Relaxed surfaces of As7In8Te2Cs (P-4m2)

Miller indices refer to the conventional cell with roughly a = 4.4 Å, c = 29.5 Å. A slab's termination, or an adsorbate's site, needn't be the most stable one. Unless it was free, the lattice is the bulk crystal's, which may come from another functional.

A (001) slab (14 As, 2 Cs, 16 In and 4 Te atoms), relaxed in r2SCAN:
36
Lattice="6.1582 0 0 0 6.1582 0 0 0 45.8566" pbc="T T F"
Cs 3.079 0 8.588
Te 0 0 10.541
Te 3.079 3.079 10.541
In 4.645 1.566 12.298
In 1.513 4.592 12.298
As 3.079 0 13.787
As 0 3.079 13.844
In 1.553 1.526 15.332
In 4.605 4.632 15.332
As 0 0 16.847
As 3.079 3.079 16.847
In 4.621 1.542 18.366
In 1.537 4.616 18.366
As 3.079 0 19.882
As 0 3.079 19.889
In 1.541 1.538 21.406
In 4.617 4.62 21.406
As 0 0 22.928
As 3.079 3.079 22.928
In 4.62 1.541 24.45
In 1.538 4.617 24.45
As 3.079 0 25.967
As 0 3.079 25.975
In 1.542 1.537 27.491
In 4.616 4.621 27.491
As 0 0 29.009
As 3.079 3.079 29.009
In 4.632 1.553 30.525
In 1.526 4.605 30.525
As 3.079 0 32.013
As 0 3.079 32.07
In 1.566 1.513 33.558
In 4.592 4.645 33.558
Te 0 0 35.315
Te 3.079 3.079 35.315
Cs 0 3.079 37.268

A (001) slab (7 As, 1 Cs, 8 In and 2 Te atoms), relaxed in r2SCAN with the first 12 atoms held:
18
Lattice="4.3545 0 0 0 4.3545 0 0 0 43.4739" pbc="T T F"
In 0 2.177 12.977
As 0 0 14.49
In 2.177 0 16.004
As 2.177 2.177 17.518
In 0 2.177 19.032
As 0 0 20.546
In 2.177 0 22.059
As 2.177 2.177 23.573
In 0 2.177 25.087
As 0 0 26.601
In 2.177 0 28.114
As 2.177 2.177 29.627
Te 0 0 8.199
In 2.177 0 9.936
As 2.177 2.177 11.482
In 0 2.177 31.109
Te 0 0 32.951
Cs 2.177 2.177 35.036
